Relaxed point defects in InSiTe3 (P-31m)

Each is one defect in a periodic cell, named by the atoms that it adds and removes. Nearby atoms may have rearranged, and its site needn't be the most stable one. Unless it was free, the lattice is the bulk crystal's, which may come from another functional.

One Te vacancy (In10Si10Te29), relaxed in r2SCAN+rVV10:
49
Lattice="-3.5382 -6.1283 7.2124 -10.6146 6.1283 0 -10.6146 -6.1283 -7.2124" pbc="T T T"
In -14.064 -4.139 -7.153
Si -10.21 -6.119 -5.731
Te -15.457 -2.048 -5.362
Te -11.787 -4.085 -5.291
Te -19.972 -1.929 -2.035
Te -13.002 -10.199 -1.861
Te -16.544 -8.207 -1.925
Te -20.152 -6.13 -1.92
Te -13.056 -6.146 -1.872
Te -16.569 -4.022 -1.909
Te -9.444 -4.01 -1.879
Te -12.993 -2.09 -1.904
Te -5.862 -2.107 -1.873
Te -16.573 -0.002 -1.877
Te -9.501 0.01 -1.885
Te -12.981 2.06 -1.925
Si -17.732 -6.125 -1.198
Si -10.646 -6.083 -1.154
Si -7.099 -0.044 -1.155
Si -14.17 -0.002 -1.148
In -21.143 -3.862 -0.266
In -14.219 -8.209 0.033
In -14.17 -4.091 -0.01
In -7.06 -4.069 0.027
In -17.681 -2.036 0.042
In -10.648 -2.033 0.02
In -3.472 -2.009 0.022
In -10.665 2.083 0.023
Si -17.751 -6.125 1.116
Si -10.618 -6.16 1.159
Si -14.17 0.008 1.163
Si -7.084 0.023 1.157
Te -11.789 -8.281 1.862
Te -15.356 -6.114 1.886
Te -8.21 -6.136 1.897
Te -19.035 -4.092 1.853
Te -11.833 -4.098 1.93
Te -4.715 -4.026 1.915
Te -15.33 -2.093 1.925
Te -8.284 -2.05 1.918
Te -11.767 -0.01 1.902
Te -4.701 0.005 1.924
Te -8.277 2.139 1.854
Te -11.782 4.103 1.901
Te -9.328 -4.189 5.223
Te -5.804 -6.135 5.394
Te -12.955 -2.052 5.382
Si -14.078 0 6.386
In -10.502 -2.263 6.989

One Te vacancy (In10Si10Te29, charge +2), relaxed in r2SCAN+rVV10:
49
Lattice="-3.5382 -6.1283 7.2124 -10.6146 6.1283 0 -10.6146 -6.1283 -7.2124" pbc="T T T"
Si -11.133 -6.136 -6.076
Te -15.414 -2.066 -5.326
Te -11.8 -3.992 -5.163
Te -5.933 -2.137 -1.969
Te -19.914 -1.92 -2.017
Te -16.503 -8.211 -1.893
Te -20.126 -6.121 -1.872
Te -13.036 -6.113 -1.878
Te -16.528 -4.036 -1.891
Te -9.433 -4.017 -1.875
Te -12.963 -2.063 -1.856
Te -16.536 0.006 -1.861
Te -9.509 -0.017 -1.904
Te -12.954 2.088 -1.864
Te -12.956 -10.146 -1.805
Si -17.7 -6.12 -1.154
Si -7.099 -0.043 -1.221
Si -10.626 -6.089 -1.146
Si -14.149 0.013 -1.097
In -21.025 -3.829 -0.216
In -3.684 -2.111 -0.069
In -14.168 -8.106 0.041
In -14.14 -4.068 0.023
In -7.095 -4.097 0.021
In -10.628 1.983 0.033
In -10.619 -2.056 0.051
In -17.617 -2.029 0.063
Si -7.05 0.029 1.09
Si -10.594 -6.157 1.167
Si -17.711 -6.133 1.16
Si -14.139 0.014 1.216
Te -4.636 0.005 1.818
Te -8.228 2.141 1.834
Te -11.777 -8.282 1.861
Te -15.319 -6.116 1.935
Te -8.186 -6.141 1.914
Te -18.962 -4.085 1.9
Te -11.809 -4.096 1.946
Te -8.222 -2.029 1.917
Te -4.721 -4.026 1.96
Te -15.301 -2.083 1.972
Te -11.733 -0.011 1.957
Te -11.75 3.987 2.075
Te -9.357 -4.174 5.122
Te -5.854 -6.148 5.392
Te -12.935 -2.109 5.397
Si -14.043 -0.006 6.139
In -10.432 -2.282 6.98
In -7.118 -4.052 7.162

One Te vacancy (In10Si10Te29, charge -2), relaxed in r2SCAN+rVV10:
49
Lattice="-3.5382 -6.1283 7.2124 -10.6146 6.1283 0 -10.6146 -6.1283 -7.2124" pbc="T T T"
In -13.986 -4.104 -7.102
Si -10.053 -6.075 -6.073
Te -15.412 -2.061 -5.358
Te -11.59 -4.111 -5.343
Te -13.064 -10.125 -2.152
Te -16.528 -8.195 -1.901
Te -20.147 -6.156 -1.939
Te -13.005 -6.092 -1.893
Te -16.58 -4.051 -1.887
Te -9.424 -4.067 -1.87
Te -13.014 -2.077 -1.93
Te -16.626 -0.043 -1.877
Te -9.468 0.028 -1.905
Te -13.015 2.061 -1.938
Te -20.124 -2.121 -1.843
Te -5.844 -2.098 -1.849
Si -17.765 -6.139 -1.165
Si -14.213 -0.004 -1.17
Si -10.623 -6.137 -1.099
Si -7.071 -0.038 -1.137
In -14.112 -8.216 -0.062
In -10.64 2.111 -0.067
In -14.188 -4.096 0.008
In -7.043 -4.08 0.047
In -17.84 -2.099 0.039
In -10.65 -2.013 -0.017
In -21.495 -4.235 0.141
In -3.447 -2.028 0.08
Si -17.735 -6.109 1.15
Si -14.172 -0.005 1.143
Si -10.637 -6.1 1.212
Si -7.062 0.034 1.176
Te -8.267 2.145 1.846
Te -11.612 4.195 1.808
Te -15.325 -6.183 1.857
Te -8.227 -6.135 1.936
Te -4.743 -4.082 1.949
Te -11.814 -3.991 1.903
Te -15.371 -2.083 1.892
Te -8.273 -2.034 1.924
Te -11.775 0.052 1.861
Te -11.871 -8.101 2.025
Te -18.9 -4.084 2.006
Te -4.672 0.011 1.957
Te -9.334 -4.176 5.248
Te -12.981 -2.054 5.194
Te -5.891 -6.125 5.37
Si -14.081 0.067 6.076
In -10.546 -2.219 6.954

One Te vacancy (In10Si10Te29, charge +1, atomic moments summing to 0.5 μB), relaxed in r2SCAN+rVV10:
49
Lattice="-3.5382 -6.1283 7.2124 -10.6146 6.1283 0 -10.6146 -6.1283 -7.2124" pbc="T T T"
In -14.113 -4.11 -7.201
Si -10.613 -6.131 -5.832
Te -15.432 -2.055 -5.345
Te -11.837 -4.022 -5.228
Te -19.953 -1.92 -2.044
Te -16.531 -8.213 -1.914
Te -20.148 -6.133 -1.9
Te -13.052 -6.132 -1.881
Te -16.558 -4.031 -1.914
Te -9.446 -4.012 -1.886
Te -12.981 -2.075 -1.894
Te -5.88 -2.118 -1.904
Te -16.561 0.004 -1.88
Te -9.504 -0.004 -1.903
Te -12.973 2.077 -1.907
Te -12.985 -10.174 -1.831
Si -17.723 -6.125 -1.186
Si -10.643 -6.084 -1.158
Si -7.101 -0.046 -1.183
Si -14.164 0.007 -1.138
In -21.085 -3.84 -0.258
In -14.2 -8.159 0.037
In -14.163 -4.078 -0.008
In -7.081 -4.078 0.015
In -17.653 -2.029 0.034
In -10.643 -2.041 0.024
In -3.548 -2.042 -0.005
In -10.657 2.03 0.021
Si -17.737 -6.124 1.128
Si -7.072 0.026 1.128
Si -10.612 -6.152 1.155
Si -14.165 0.01 1.174
Te -8.266 2.14 1.841
Te -11.788 -8.276 1.853
Te -15.342 -6.107 1.897
Te -8.203 -6.136 1.893
Te -19.003 -4.079 1.862
Te -11.828 -4.092 1.93
Te -4.729 -4.031 1.927
Te -15.324 -2.089 1.932
Te -8.262 -2.039 1.912
Te -11.761 -0.015 1.919
Te -4.679 0.015 1.891
Te -11.835 4.019 1.983
Te -9.338 -4.186 5.184
Te -5.826 -6.147 5.393
Te -12.948 -2.081 5.392
Si -14.068 -0.006 6.274
In -10.464 -2.279 6.987

One In vacancy (In9Si10Te30, charge +1), relaxed in r2SCAN+rVV10:
49
Lattice="-3.5382 -6.1283 7.2124 -10.6146 6.1283 0 -10.6146 -6.1283 -7.2124" pbc="T T T"
In -14.261 -4.154 -6.979
Si -10.555 -6.253 -5.945
Te -15.373 -2.053 -5.261
Te -18.75 0.003 -5.302
Te -11.829 -4.356 -4.748
Te -12.782 -5.891 -2.575
Te -12.991 -10.19 -1.95
Te -20.106 -6.153 -1.956
Te -19.994 -2.107 -1.995
Te -12.945 -1.969 -1.972
Te -9.428 0.013 -1.958
Te -16.561 -4.014 -1.925
Te -9.291 -3.982 -1.927
Te -5.83 -2.078 -1.856
Te -16.571 -0.002 -1.862
Te -12.96 2.091 -1.909
Si -10.524 -6.091 -1.366
Te -15.95 -7.965 -1.174
Si -17.765 -6.069 -1.125
Si -14.18 0.049 -1.127
Si -7.043 0 -1.144
In -21.397 -4.001 -0.082
In -14.232 -3.884 -0.127
In -10.59 -2.043 -0.051
In -10.592 1.991 -0.052
In -17.789 -2.013 0.035
In -7.032 -4.09 0.054
In -3.535 -2.079 0.064
Si -10.74 -6.187 0.957
Te -15.214 -6.633 1.215
Si -17.778 -6.077 1.167
Si -14.144 -0.035 1.184
Si -7.134 -0.017 1.166
Te -11.937 -4.103 1.709
Te -11.834 -8.226 1.824
Te -8.355 -6.089 1.828
Te -15.407 -2.101 1.921
Te -8.274 -2.11 1.929
Te -11.725 -0.071 1.863
Te -8.284 2.075 1.906
Te -11.756 3.901 1.896
Te -4.728 -4.096 1.982
Te -18.89 -4.025 1.988
Te -4.768 -0.105 2.006
Te -13.024 -2.042 5.335
Te -9.386 -4.015 5.367
Te -5.97 -6.007 5.503
Si -14.148 0.077 6.16
In -10.672 -2.028 7.194

One In vacancy (In9Si10Te30, charge +3), loosely relaxed in r2SCAN+rVV10:
49
Lattice="-3.5382 -6.1283 7.2124 -10.6146 6.1283 0 -10.6146 -6.1283 -7.2124" pbc="T T T"
In -14.24 -4.179 -6.886
Si -10.512 -6.149 -6.075
Te -18.699 0.046 -5.446
Te -15.369 -2.07 -5.184
Te -11.822 -4.282 -4.852
Te -12.77 -5.833 -2.702
Te -9.133 -4.089 -2.188
Te -19.869 -2.107 -2.143
Te -19.94 -6.285 -1.961
Te -16.493 -4.031 -1.879
Te -9.471 0.046 -1.944
Te -5.878 -2.092 -1.832
Te -12.945 -1.95 -1.792
Te -16.437 -0.018 -1.76
Te -12.967 2.111 -1.707
Si -10.489 -6.115 -1.577
Si -17.63 -6.106 -1.057
Si -7.074 -0.002 -1.141
Te -15.761 -7.936 -0.948
Si -14.104 0.069 -0.833
In -10.401 -2.291 -0.376
In -21.051 -4.084 -0.222
In -17.757 -1.987 0.021
In -10.519 2.132 -0.049
In -7.096 4.021 0.047
In -7.093 -4.131 0.051
In -14.32 -3.82 0.056
In -3.626 -2.032 0.136
Si -10.796 -6.222 0.726
Si -17.799 -6.086 1.236
Si -7.212 -0.041 1.167
Te -12.05 -8.31 1.257
Te -15.241 -6.507 1.436
Si -14.309 0.052 1.489
Te -11.888 -4.113 1.595
Te -8.487 -6.156 1.771
Te -11.719 4.016 1.829
Te -8.51 -2.08 1.859
Te -8.349 2.044 1.947
Te -18.916 -3.991 1.975
Te -4.964 -3.993 2.074
Te -15.516 -2.085 2.093
Te -4.863 -0.117 2.073
Te -12.019 0.239 2.6
Te -12.842 1.841 4.8
Te -12.972 -2.112 5.296
Te -9.373 -4.031 5.418
Te -6.023 -5.991 5.476
Si -14.177 -0.014 6.011

One In vacancy (In9Si10Te30, charge -1, atomic moments summing to 1.2 μB), relaxed in r2SCAN+rVV10:
49
Lattice="-3.5382 -6.1283 7.2124 -10.6146 6.1283 0 -10.6146 -6.1283 -7.2124" pbc="T T T"
Si -10.619 -6.163 -6.031
Te -15.322 -2.064 -5.295
Te -18.824 -0.014 -5.315
Te -11.807 -4.148 -5.13
Te -12.976 -6.066 -2.095
Te -13.024 -10.187 -1.929
Te -20.12 -6.107 -1.868
Te -16.537 -4.057 -1.918
Te -9.39 -4.049 -1.915
Te -20.051 -2.089 -1.928
Te -12.968 -2.082 -1.918
Te -5.856 -2.075 -1.905
Te -16.559 -0.014 -1.902
Te -9.45 0.004 -1.92
Te -12.97 2.074 -1.912
Te -16.377 -8.153 -1.837
Si -17.704 -6.152 -1.153
Si -10.631 -6.127 -1.214
Si -14.156 -0.007 -1.167
Si -7.046 0.02 -1.168
In -17.515 -10.116 0.034
In -21.209 -8.164 -0.005
In -14.172 -4.238 -0.05
In -7.056 -4.089 -0.005
In -21.411 -4.005 -0.013
In -17.725 -2.068 0
In -10.621 -2.06 -0.039
In -3.531 -2.035 0.029
In -10.602 2.01 -0.018
Si -10.66 -6.162 1.111
Si -14.159 -0.032 1.145
Si -7.065 -0.003 1.143
Si -17.685 -6.104 1.159
Te -8.238 -6.12 1.845
Te -11.821 -4.059 1.848
Te -11.843 -8.186 1.925
Te -15.282 -6.198 1.851
Te -4.735 -4.08 1.921
Te -18.941 -4.047 1.886
Te -15.342 -2.121 1.872
Te -8.252 -2.081 1.891
Te -11.745 -0.039 1.87
Te -4.671 0.014 1.888
Te -8.263 2.07 1.898
Te -11.783 3.982 1.898
Te -9.368 -4.032 5.325
Te -12.974 -2.099 5.33
Te -5.942 -6.122 5.352
Si -14.145 0.01 6.072

One In vacancy (In9Si10Te30, charge -3), relaxed in r2SCAN+rVV10:
49
Lattice="-3.5382 -6.1283 7.2124 -10.6146 6.1283 0 -10.6146 -6.1283 -7.2124" pbc="T T T"
Si -10.639 -6.115 -6.057
Te -11.722 -4.037 -5.288
Te -15.33 -2.052 -5.337
Te -18.844 -0.003 -5.337
Te -13.06 -10.198 -1.966
Te -16.516 -8.126 -1.999
Te -13.014 -6.226 -1.887
Te -20.162 -6.031 -1.864
Te -16.528 -4.058 -1.889
Te -9.402 -4.064 -1.91
Te -20.054 -2.058 -1.908
Te -12.993 -2.137 -1.899
Te -5.843 -2.052 -1.886
Te -16.547 -0.018 -1.897
Te -9.463 -0.002 -1.894
Te -12.993 2.074 -1.874
Si -17.741 -6.143 -1.169
Si -10.66 -6.121 -1.16
Si -14.146 -0.038 -1.158
Si -7.056 0.031 -1.153
In -17.405 -10.039 -0.018
In -21.196 -8.131 -0.03
In -14.154 -4.383 0.018
In -7.056 -4.081 -0.024
In -21.494 -3.937 -0.018
In -17.715 -2.1 0.016
In -10.638 -2.088 -0.033
In -10.614 2.023 0.012
In -3.523 -2.006 0.055
Si -17.688 -6.077 1.15
Si -10.595 -6.173 1.156
Si -14.163 -0.047 1.151
Si -7.035 0.009 1.156
Te -8.167 -6.1 1.856
Te -11.774 -4.076 1.894
Te -4.724 -4.08 1.912
Te -18.994 -4.044 1.862
Te -15.308 -2.152 1.876
Te -8.253 -2.065 1.875
Te -11.748 -0.05 1.875
Te -4.636 0.072 1.884
Te -8.252 2.075 1.901
Te -11.771 4.015 1.913
Te -11.815 -8.149 1.974
Te -15.351 -6.177 1.951
Te -5.93 -6.141 5.34
Te -9.368 -4.042 5.325
Te -12.97 -2.136 5.335
Si -14.129 -0.007 6.053

One In vacancy (In9Si10Te30, charge -2, atomic moments summing to 0.6 μB), relaxed in r2SCAN+rVV10:
49
Lattice="-3.5382 -6.1283 7.2124 -10.6146 6.1283 0 -10.6146 -6.1283 -7.2124" pbc="T T T"
Si -10.626 -6.16 -6.024
Te -15.323 -2.053 -5.321
Te -18.834 -0.014 -5.305
Te -11.768 -4.105 -5.187
Te -12.991 -6.115 -2.022
Te -13.037 -10.206 -1.918
Te -16.428 -8.122 -1.943
Te -20.14 -6.062 -1.865
Te -16.522 -4.053 -1.915
Te -9.397 -4.05 -1.934
Te -20.064 -2.078 -1.924
Te -12.986 -2.113 -1.901
Te -5.859 -2.061 -1.896
Te -16.552 -0.005 -1.896
Te -9.46 0.001 -1.903
Te -12.986 2.075 -1.882
Si -17.719 -6.141 -1.167
Si -10.634 -6.119 -1.19
Si -14.153 -0.023 -1.152
Si -7.049 0.033 -1.163
In -17.445 -10.062 -0.006
In -21.199 -8.141 -0.015
In -14.175 -4.323 0.01
In -7.061 -4.078 -0.01
In -21.442 -3.965 0.017
In -17.718 -2.079 -0.007
In -10.628 -2.075 -0.038
In -10.61 2.014 0.005
In -3.529 -2.029 0.053
Si -10.632 -6.167 1.127
Si -7.048 0.009 1.146
Si -17.683 -6.081 1.152
Si -14.163 -0.043 1.157
Te -8.211 -6.111 1.843
Te -11.878 -8.145 1.916
Te -15.329 -6.192 1.919
Te -11.792 -4.064 1.869
Te -4.732 -4.082 1.925
Te -18.968 -4.035 1.868
Te -15.332 -2.139 1.881
Te -8.242 -2.068 1.891
Te -11.747 -0.049 1.879
Te -4.648 0.054 1.874
Te -8.253 2.076 1.898
Te -11.783 3.985 1.934
Te -9.366 -4.027 5.319
Te -12.972 -2.129 5.343
Te -5.93 -6.132 5.358
Si -14.133 -0.015 6.084

One In vacancy (In9Si10Te30, atomic moments summing to 0.6 μB), loosely relaxed in r2SCAN+rVV10:
49
Lattice="-3.5382 -6.1283 7.2124 -10.6146 6.1283 0 -10.6146 -6.1283 -7.2124" pbc="T T T"
In -14.094 -4.151 -6.942
Si -10.599 -6.181 -6.012
Te -15.402 -2.043 -5.272
Te -18.796 0.012 -5.326
Te -11.807 -4.216 -5.012
Te -12.884 -6.023 -2.233
Te -13.016 -10.193 -1.975
Te -20.152 -6.137 -1.967
Te -12.914 -1.966 -2.039
Te -16.582 -3.99 -1.947
Te -9.35 -4.014 -1.915
Te -20.031 -2.085 -1.931
Te -16.573 0.012 -1.882
Te -9.418 0.016 -1.919
Te -12.959 2.091 -1.908
Te -5.839 -2.062 -1.846
Te -16.042 -7.948 -1.214
Si -10.583 -6.101 -1.236
Si -14.169 0.028 -1.168
Si -17.812 -6.025 -1.15
Si -7.029 0.027 -1.118
In -14.077 -4.078 -0.276
In -21.455 -3.97 -0.055
In -7.042 -4.082 0.035
In -10.61 -2.061 -0.043
In -17.752 -2.025 0.035
In -10.609 2.005 -0.016
In -3.532 -2.055 0.06
Si -10.669 -6.175 1.085
Si -17.829 -6.068 1.144
Si -14.149 -0.07 1.141
Te -15.273 -6.627 1.18
Si -7.108 -0.006 1.192
Te -11.895 -4.094 1.79
Te -15.337 -2.188 1.821
Te -11.823 -8.201 1.9
Te -8.263 -6.09 1.872
Te -8.259 -2.104 1.93
Te -11.738 -0.07 1.852
Te -8.293 2.08 1.919
Te -11.777 3.972 1.908
Te -4.718 -4.124 1.954
Te -18.911 -4.008 1.983
Te -4.74 -0.089 2.03
Te -13.013 -2.087 5.333
Te -5.966 -6.046 5.425
Te -9.33 -4.012 5.411
Si -14.151 0.041 6.092
In -10.657 -2.024 7.195

One Si vacancy (In10Si9Te30), loosely relaxed in r2SCAN+rVV10:
49
Lattice="-3.5382 -6.1283 7.2124 -10.6146 6.1283 0 -10.6146 -6.1283 -7.2124" pbc="T T T"
In -14.054 -4.033 -7.105
Te -21.434 -0.981 -5.775
Te -11.849 -3.951 -5.288
Te -15.383 -2.066 -5.295
Te -18.792 -0.268 -5.342
Te -6.09 -2.13 -2.029
Te -16.514 -8.204 -1.916
Te -20.095 -6.123 -1.94
Te -16.508 -4.055 -1.915
Te -9.497 -4.088 -1.882
Te -20.108 -2.121 -1.911
Te -12.956 -2.053 -1.878
Te -16.58 0.02 -1.852
Te -12.97 2.094 -1.877
Te -13.073 -6.223 -1.85
Te -9.55 0.054 -1.807
Te -13.105 -10.329 -1.689
Si -17.707 -6.132 -1.164
Si -7.13 -0.009 -1.154
Si -10.671 -6.168 -1.131
Si -14.163 0.016 -1.116
In -3.846 -2.115 -0.271
In -21.292 -4.123 -0.007
In -14.167 -4.071 -0.01
In -7.155 -4.145 0.049
In -17.72 -2.083 -0.014
In -14.256 -8.183 0.134
In -10.638 -1.992 0.061
In -10.529 2.224 0.115
Si -17.706 -6.148 1.147
Si -10.638 -6.174 1.179
Si -7.015 -0.075 1.156
Si -14.141 0.034 1.195
Te -4.574 -0.108 1.823
Te -11.841 -8.24 1.949
Te -8.224 -6.206 1.912
Te -15.319 -6.016 1.92
Te -18.973 -4.105 1.887
Te -11.823 -4.071 1.919
Te -4.664 -3.983 1.912
Te -15.342 -2.053 1.907
Te -8.247 -2.122 1.923
Te -11.736 0.116 1.937
Te -8.109 2.024 1.951
Te -12.887 -2.098 5.124
Te -5.951 -6.162 5.347
Te -9.356 -4.141 5.292
Si -14.2 -0.238 6.152
In -10.583 -2.128 7.06

One Si vacancy (In10Si9Te30, charge +2), loosely relaxed in r2SCAN+rVV10:
49
Lattice="-3.5382 -6.1283 7.2124 -10.6146 6.1283 0 -10.6146 -6.1283 -7.2124" pbc="T T T"
In -17.629 -2.085 -7.201
Te -10.776 -6.431 -5.597
Te -11.92 -3.929 -5.208
Te -15.332 -2.111 -5.248
Te -18.657 0.026 -5.223
Te -6.024 -2.163 -2.043
Te -9.486 -0.158 -2.027
Te -16.51 -8.226 -1.897
Te -20.107 -6.168 -1.883
Te -13.053 -6.177 -1.887
Te -16.532 -4.07 -1.888
Te -9.476 -4.117 -1.886
Te -20.056 -2.107 -1.928
Te -12.966 -2.087 -1.883
Te -16.56 -0.007 -1.858
Te -12.947 2.077 -1.876
Te -13.049 -10.271 -1.757
Si -7.1 -0.033 -1.244
Si -17.708 -6.155 -1.136
Si -10.655 -6.185 -1.128
Si -14.156 -0.01 -1.136
In -3.86 -2.139 -0.205
In -10.531 1.717 -0.182
In -14.184 -8.136 0.036
In -7.13 -4.167 0.044
In -21.203 -4.074 -0.035
In -14.172 -4.094 0.01
In -17.704 -2.074 0.021
In -10.646 -2.14 0.032
Si -7.094 -0.042 1.071
Si -17.704 -6.157 1.176
Si -10.632 -6.165 1.184
Si -14.144 0.006 1.177
Te -4.671 -0.047 1.802
Te -8.302 2.046 1.835
Te -11.818 -8.258 1.903
Te -8.223 -6.19 1.926
Te -15.314 -6.12 1.937
Te -18.914 -4.1 1.936
Te -11.843 -4.085 1.935
Te -4.667 -4.005 1.922
Te -15.332 -2.077 1.929
Te -8.263 -2.105 1.877
Te -11.735 0.036 1.908
Te -9.458 -4.078 5.225
Te -5.954 -6.181 5.428
Te -12.985 -2.105 5.464
Si -14.208 -0.075 6.241
In -7.149 -4.063 7.164

One Si vacancy (In10Si9Te30, charge -2), relaxed in r2SCAN+rVV10:
49
Lattice="-3.5382 -6.1283 7.2124 -10.6146 6.1283 0 -10.6146 -6.1283 -7.2124" pbc="T T T"
Te -11.686 -4.218 -5.555
Te -19.013 0 -5.599
Te -15.34 -2.075 -5.382
Te -16.486 -8.21 -1.973
Te -20.091 -6.132 -1.984
Te -12.983 2.062 -1.973
Te -13.007 -6.144 -1.888
Te -9.434 -4.054 -1.894
Te -16.509 -4.041 -1.942
Te -20.052 -2.067 -1.921
Te -12.964 -2.106 -1.946
Te -5.858 -2.059 -1.89
Te -16.584 -0.013 -1.932
Te -9.473 0.012 -1.883
Te -13.081 -10.351 -1.745
Si -17.697 -6.14 -1.237
Si -14.164 -0.01 -1.224
Si -10.616 -6.128 -1.125
Si -7.074 0.003 -1.122
In -21.302 -4.119 -0.076
In -14.143 -8.252 -0.035
In -14.154 -4.111 -0.021
In -7.044 -4.069 -0.008
In -17.719 -2.065 -0.016
In -10.616 -2.021 -0.006
In -3.467 -2.002 0.006
In -10.615 2.13 -0.033
Si -17.692 -6.137 1.076
Si -14.15 0 1.091
Si -10.604 -6.122 1.19
Si -7.066 0.015 1.19
Te -11.688 4.226 1.673
Te -15.295 -6.152 1.841
Te -18.918 -4.081 1.843
Te -11.755 0.03 1.84
Te -11.787 -8.199 1.922
Te -8.186 -6.121 1.904
Te -11.809 -4.028 1.917
Te -4.703 -4.05 1.876
Te -15.33 -2.076 1.87
Te -8.254 -2.082 1.904
Te -4.67 0.008 1.929
Te -8.276 2.088 1.916
Te -9.427 -4.064 5.315
Te -5.753 -6.13 5.521
Te -13.073 -1.903 5.482
In -7.018 -4.107 7.196
In -10.67 -2.028 7.155
Si -14.154 0.002 7.178

One Si vacancy (In10Si9Te30, charge -1, atomic moments summing to 0.6 μB), loosely relaxed in r2SCAN+rVV10:
49
Lattice="-3.5382 -6.1283 7.2124 -10.6146 6.1283 0 -10.6146 -6.1283 -7.2124" pbc="T T T"
In -14.052 -4.039 -7.107
Te -18.851 -0.194 -5.365
Te -11.852 -4.063 -5.3
Te -15.391 -2.05 -5.316
Te -16.499 -8.19 -1.889
Te -20.091 -6.107 -1.924
Te -9.477 -4.087 -1.864
Te -16.514 -4.047 -1.906
Te -20.137 -2.147 -1.865
Te -12.957 -2.071 -1.895
Te -5.94 -2.105 -1.916
Te -16.583 0.011 -1.871
Te -9.477 -0.015 -1.851
Te -12.983 2.097 -1.948
Te -13.068 -6.249 -1.808
Te -13.108 -10.374 -1.667
Si -14.16 0.019 -1.159
Si -10.657 -6.169 -1.11
Si -17.707 -6.123 -1.147
Si -7.071 -0.012 -1.115
In -3.567 -1.994 -0.12
In -10.544 2.158 -0.08
In -14.17 -4.086 -0.008
In -7.075 -4.088 0.041
In -17.739 -2.067 -0.016
In -21.323 -4.187 0.099
In -10.63 -2.007 0.06
In -14.242 -8.249 0.187
Si -10.623 -6.163 1.199
Si -17.712 -6.122 1.164
Si -14.126 0.049 1.153
Si -7.036 -0.031 1.196
Te -11.194 4.802 1.237
Te -8.207 -6.156 1.913
Te -15.317 -6.049 1.93
Te -18.92 -4.051 1.916
Te -11.817 -4.062 1.921
Te -4.632 -3.97 1.901
Te -8.25 -2.101 1.937
Te -15.329 -2.033 1.881
Te -4.618 -0.037 1.906
Te -11.722 0.137 1.873
Te -8.208 2.057 1.913
Te -11.814 -8.223 2.004
Te -12.88 -2.086 5.057
Te -5.986 -6.101 5.204
Te -9.37 -4.096 5.343
Si -14.279 -0.286 6.124
In -10.634 -2.048 7.13

One Si vacancy (In10Si9Te30, charge +1, atomic moments summing to 0.6 μB), relaxed in r2SCAN+rVV10:
49
Lattice="-3.5382 -6.1283 7.2124 -10.6146 6.1283 0 -10.6146 -6.1283 -7.2124" pbc="T T T"
Te -10.756 -6.337 -5.421
Te -12.2 -3.867 -5.289
Te -15.311 -2.084 -5.271
Te -18.48 -0.206 -5.295
Te -6.013 -2.173 -2.035
Te -9.503 -0.143 -2.01
Te -16.506 -8.208 -1.949
Te -13.058 -6.215 -1.864
Te -20.085 -6.149 -1.946
Te -9.484 -4.155 -1.891
Te -16.518 -4.067 -1.936
Te -20.075 -2.148 -1.893
Te -12.959 -2.079 -1.88
Te -16.55 0 -1.857
Te -12.951 2.077 -1.862
Te -13.053 -10.29 -1.67
Si -17.701 -6.147 -1.17
Si -7.115 -0.058 -1.236
Si -10.662 -6.219 -1.11
Si -14.148 -0.005 -1.116
In -3.836 -2.101 -0.187
In -10.52 1.768 -0.15
In -21.202 -4.154 0.042
In -7.126 -4.178 0.045
In -14.178 -4.098 -0.024
In -17.688 -2.084 -0.006
In -10.653 -2.148 0.03
In -14.228 -8.175 0.095
Si -17.696 -6.139 1.142
Si -7.104 -0.061 1.079
Si -10.646 -6.204 1.203
Si -14.131 0.019 1.195
Te -4.691 -0.032 1.793
Te -8.266 2.041 1.827
Te -11.837 -8.298 1.943
Te -8.226 -6.204 1.927
Te -15.311 -6.059 1.91
Te -18.855 -4.053 1.904
Te -11.85 -4.105 1.929
Te -4.667 -3.995 1.926
Te -15.312 -2.068 1.913
Te -8.279 -2.128 1.866
Te -11.722 0.046 1.921
Te -9.477 -4.107 5.188
Te -5.899 -6.195 5.443
Te -13.035 -2.062 5.473
Si -14.208 -0.064 6.438
In -7.166 -4.069 7.063
In -10.562 -2.105 7.112

One interstitial Si atom (In10Si11Te30, charge +4), relaxed in r2SCAN+rVV10:
51
Lattice="-3.5382 -6.1283 7.2124 -10.6146 6.1283 0 -10.6146 -6.1283 -7.2124" pbc="T T T"
Si -10.831 -6.137 -6.001
Te -18.821 0.048 -5.645
Te -11.855 -3.98 -5.326
Te -15.297 -1.99 -5.079
Si -16.63 0.012 -4.299
Te -19.956 -1.973 -2.076
Te -13.107 -10.191 -2.009
Te -12.907 -2.109 -1.95
Te -12.99 -6.134 -1.907
Te -9.378 -4.001 -1.88
Te -9.477 0.012 -1.85
Te -12.894 2.085 -1.882
Te -16.502 -8.202 -1.837
Te -20.053 -6.107 -1.799
Te -16.496 -4.075 -1.844
Te -5.929 -2.126 -1.793
Te -16.528 0.132 -1.769
Si -10.58 -6.083 -1.187
Si -14.015 -0.016 -1.189
Si -7.084 -0.007 -1.119
Si -17.661 -6.134 -1.02
In -21.339 -3.896 -0.389
In -17.722 -2.038 -0.116
In -14.092 -8.161 -0.007
In -14.028 -4.086 -0.004
In -3.568 -2.109 0.033
In -10.639 -2.006 0.015
In -10.609 2.014 0.076
In -7.273 -3.818 0.272
Si -10.553 -6.164 1.129
Si -14.201 -0.009 1.128
Si -7.022 0.09 1.194
Si -17.442 -6.144 1.285
Te -11.628 -8.336 1.816
Te -15.347 -2.146 1.827
Te -8.142 -6.196 1.852
Te -11.708 -4.081 1.929
Te -4.776 -4.059 1.921
Te -11.809 -0.029 1.932
Te -4.607 0.082 1.884
Te -8.156 2.233 1.876
Te -15.055 -6.142 1.97
Te -11.826 4.006 2
Te -8.323 -1.875 2.088
Te -18.736 -4.135 2.199
Te -5.887 -6.294 5.246
Te -9.348 -4.151 5.194
Te -13.032 -2.149 5.264
Si -14.126 -0.054 6.094
In -10.662 -2.214 6.918
In -6.992 -4.323 6.98
